Relaxed structures: P63mc CdBr2(0001) [4H polytype] on F-43m CdS(111)B

4 cells of CdBr2(0001) on 4 of CdS(111)B, with [2-1-10] along [10-1]; the film is strained by +3.9% and +3.9% in the plane and −3.1% along its normal. The learned potential PET-MAD placed the film on the substrate, for up to three pairs of terminations. DFT then relaxed up to 6 Å on each side of the interface, with the rest of the substrate held and the rest of the film rigid, and the same atoms of each slab alone.

The interface (32 Br, 44 Cd and 28 S atoms), relaxed in r2SCAN+rVV10:
104
Lattice="8.2902 0 0 4.1451 7.1795 0 0 0 60.48" pbc="T T F"
Cd 8.303 2.574 7.778
Cd 6.391 5.914 7.777
Cd 10.241 5.922 7.78
S 0.025 0.014 7.908
S 4.167 0.237 7.875
S 2.272 3.5 7.868
S 6.047 3.499 7.864
Cd 4.156 0.038 10.403
Cd 2.108 3.583 10.397
Cd 6.196 3.582 10.394
Cd 0.013 0.009 10.478
S 2.083 1.206 11.294
S 6.23 1.205 11.293
S 4.154 4.795 11.293
S 8.297 4.792 11.252
Cd 2.072 1.197 13.812
Cd 6.218 1.197 13.812
Cd 4.145 4.786 13.812
Cd 8.29 4.786 13.812
S 4.145 2.393 14.658
S 8.29 2.393 14.658
S 6.218 5.983 14.658
S 10.363 5.983 14.658
Cd 4.145 2.393 17.196
Cd 8.29 2.393 17.196
Cd 6.218 5.983 17.196
Cd 10.363 5.983 17.196
S 0 0 18.042
S 4.145 0 18.042
S 2.073 3.59 18.042
S 6.218 3.59 18.042
Cd 0 0 20.581
Cd 4.145 0 20.581
Cd 2.073 3.59 20.581
Cd 6.218 3.59 20.581
S 2.072 1.197 21.427
S 6.218 1.197 21.427
S 4.145 4.786 21.427
S 8.29 4.786 21.427
Cd 2.072 1.197 23.965
Cd 6.218 1.197 23.965
Cd 4.145 4.786 23.965
Cd 8.29 4.786 23.965
S 6.22 5.984 24.748
S 4.144 2.388 24.752
S 10.358 5.984 24.752
S 8.289 2.392 24.927
Cd 4.152 2.22 27.261
Cd 6.378 6.075 27.255
Cd 10.216 6.075 27.261
Cd 8.301 2.398 27.514
S 2.162 3.641 28.201
S 6.141 3.641 28.188
S 4.151 7.086 28.185
S 4.148 0.002 28.376
Cd 4.156 4.793 29.294
Br 8.326 2.42 31.39
Br 6.199 5.981 31.449
Br 4.189 2.485 31.453
Br 10.457 5.983 31.453
Cd 2.093 1.244 32.864
Cd 6.285 1.242 32.879
Cd 8.332 4.79 32.861
Cd 4.19 4.82 33.109
Br 4.188 0.032 34.324
Br 0.05 0.077 34.437
Br 2.082 3.604 34.436
Br 6.301 3.604 34.438
Br 4.194 2.428 37.497
Br 8.34 2.428 37.497
Br 6.267 6.018 37.497
Br 10.412 6.018 37.497
Cd 0.05 0.035 38.995
Cd 4.195 0.035 38.995
Cd 2.123 3.625 38.995
Cd 6.268 3.625 38.995
Br 2.123 1.23 40.497
Br 6.268 1.23 40.497
Br 4.196 4.82 40.497
Br 8.341 4.82 40.497
Br 4.193 2.429 43.61
Br 8.338 2.429 43.61
Br 6.266 6.019 43.61
Br 10.411 6.019 43.61
Cd 2.122 1.232 45.108
Cd 6.267 1.232 45.108
Cd 4.194 4.822 45.108
Cd 8.339 4.822 45.108
Br 0.049 0.035 46.611
Br 4.194 0.035 46.611
Br 2.122 3.625 46.611
Br 6.267 3.625 46.611
Br 4.193 2.424 49.715
Br 8.338 2.424 49.715
Br 6.266 6.014 49.715
Br 10.411 6.014 49.715
Cd 0.049 0.03 51.206
Cd 4.194 0.03 51.206
Cd 2.121 3.62 51.206
Cd 6.266 3.62 51.206
Br 2.12 1.227 52.695
Br 6.265 1.227 52.695
Br 4.193 4.817 52.695
Br 8.338 4.817 52.695

The strained slab of P63mc CdBr2(0001) [4H polytype] alone (32 Br and 16 Cd atoms), relaxed in r2SCAN+rVV10:
48
Lattice="8.2902 0 0 4.1451 7.1795 0 0 0 34.56" pbc="T T F"
Br 4.203 2.438 6.64
Br 8.349 2.435 6.642
Br 6.277 6.024 6.642
Br 10.42 6.026 6.642
Cd 2.134 1.24 8.132
Cd 6.276 1.241 8.132
Cd 4.205 4.831 8.131
Cd 8.351 4.83 8.132
Br 0.057 0.043 9.62
Br 4.204 0.042 9.621
Br 2.134 3.633 9.621
Br 6.275 3.633 9.62
Br 4.209 2.435 12.722
Br 8.354 2.435 12.722
Br 6.281 6.024 12.722
Br 10.426 6.024 12.722
Cd 0.064 0.041 14.22
Cd 4.21 0.041 14.22
Cd 2.137 3.631 14.22
Cd 6.282 3.631 14.22
Br 2.137 1.237 15.723
Br 6.282 1.237 15.723
Br 4.21 4.826 15.723
Br 8.355 4.826 15.723
Br 4.207 2.436 18.835
Br 8.352 2.436 18.835
Br 6.28 6.025 18.835
Br 10.425 6.025 18.835
Cd 2.136 1.238 20.333
Cd 6.281 1.238 20.333
Cd 4.208 4.828 20.333
Cd 8.354 4.828 20.333
Br 0.064 0.041 21.836
Br 4.209 0.041 21.836
Br 2.136 3.631 21.836
Br 6.281 3.631 21.836
Br 4.207 2.43 24.94
Br 8.352 2.43 24.94
Br 6.28 6.02 24.94
Br 10.425 6.02 24.94
Cd 0.063 0.036 26.432
Cd 4.208 0.036 26.432
Cd 2.135 3.626 26.432
Cd 6.28 3.626 26.432
Br 2.134 1.233 27.92
Br 6.279 1.233 27.92
Br 4.207 4.823 27.92
Br 8.352 4.823 27.92

The interface (32 Br, 44 Cd and 28 S atoms), relaxed in r2SCAN+rVV10:
104
Lattice="8.2902 0 0 4.1451 7.1795 0 0 0 60.48" pbc="T T F"
S 10.371 6.006 6.661
Cd 8.521 7.064 8.15
Cd 12.242 7.075 8.123
Cd 10.392 3.829 8.179
S 2.086 1.2 8.754
Cd 6.23 3.583 9.142
S 6.229 1.185 9.324
S 4.175 4.809 9.339
S 8.309 4.791 9.319
Cd 2.068 1.193 11.439
Cd 6.221 1.194 11.84
Cd 4.141 4.786 11.85
Cd 8.293 4.792 11.835
S 4.145 2.393 12.583
S 8.29 2.393 12.583
S 6.218 5.983 12.583
S 10.363 5.983 12.583
Cd 4.145 2.393 15.122
Cd 8.29 2.393 15.122
Cd 6.218 5.983 15.122
Cd 10.363 5.983 15.122
S 0 0 15.968
S 4.145 0 15.968
S 2.073 3.59 15.968
S 6.218 3.59 15.968
Cd 0 0 18.506
Cd 4.145 0 18.506
Cd 2.073 3.59 18.506
Cd 6.218 3.59 18.506
S 2.072 1.197 19.352
S 6.218 1.197 19.352
S 4.145 4.786 19.352
S 8.29 4.786 19.352
Cd 2.072 1.197 21.891
Cd 6.218 1.197 21.891
Cd 4.145 4.786 21.891
Cd 8.29 4.786 21.891
S 4.145 2.393 22.737
S 8.29 2.393 22.737
S 6.218 5.983 22.737
S 10.363 5.983 22.737
Cd 4.156 2.401 25.274
Cd 8.29 2.404 25.274
Cd 6.226 5.978 25.274
Cd 10.367 5.987 25.262
S 0.02 0.013 26.128
S 4.135 0.013 26.137
S 2.076 3.577 26.137
S 6.221 3.592 26.055
Cd 6.22 3.594 28.598
Cd 10.367 4.057 28.631
Cd 8.696 6.955 28.631
Cd 12.046 6.956 28.621
S 6.226 1.275 29.594
S 4.214 4.757 29.593
S 8.227 4.754 29.592
Br 0.032 0.024 32.536
Br 4.119 0.025 32.536
Br 2.07 3.563 32.54
Br 6.216 3.598 32.54
Cd 6.22 1.21 33.994
Cd 4.148 4.79 33.997
Cd 8.281 4.792 33.993
Cd 2.072 1.202 34.088
Br 4.157 2.405 35.515
Br 8.277 2.409 35.515
Br 6.212 5.974 35.518
Br 10.358 5.989 35.466
Br 4.145 0.011 38.602
Br 8.29 0.011 38.602
Br 6.217 3.601 38.602
Br 10.362 3.601 38.602
Cd 4.145 2.405 40.099
Cd 8.29 2.405 40.099
Cd 6.218 5.994 40.099
Cd 10.363 5.994 40.099
Br 2.073 1.209 41.602
Br 6.218 1.209 41.602
Br 4.146 4.799 41.602
Br 8.291 4.799 41.602
Br 4.143 0.01 44.715
Br 8.288 0.01 44.715
Br 6.216 3.6 44.715
Br 10.361 3.6 44.715
Cd 2.072 1.207 46.213
Cd 6.217 1.207 46.213
Cd 4.144 4.797 46.213
Cd 8.289 4.797 46.213
Br 4.145 2.405 47.716
Br 8.29 2.405 47.716
Br 6.217 5.995 47.716
Br 10.362 5.995 47.716
Br 4.143 0.016 50.82
Br 8.288 0.016 50.82
Br 6.216 3.605 50.82
Br 10.361 3.605 50.82
Cd 4.144 2.409 52.311
Cd 8.289 2.409 52.311
Cd 6.216 5.999 52.311
Cd 10.361 5.999 52.311
Br 2.07 1.213 53.8
Br 6.215 1.213 53.8
Br 4.143 4.802 53.8
Br 8.288 4.802 53.8
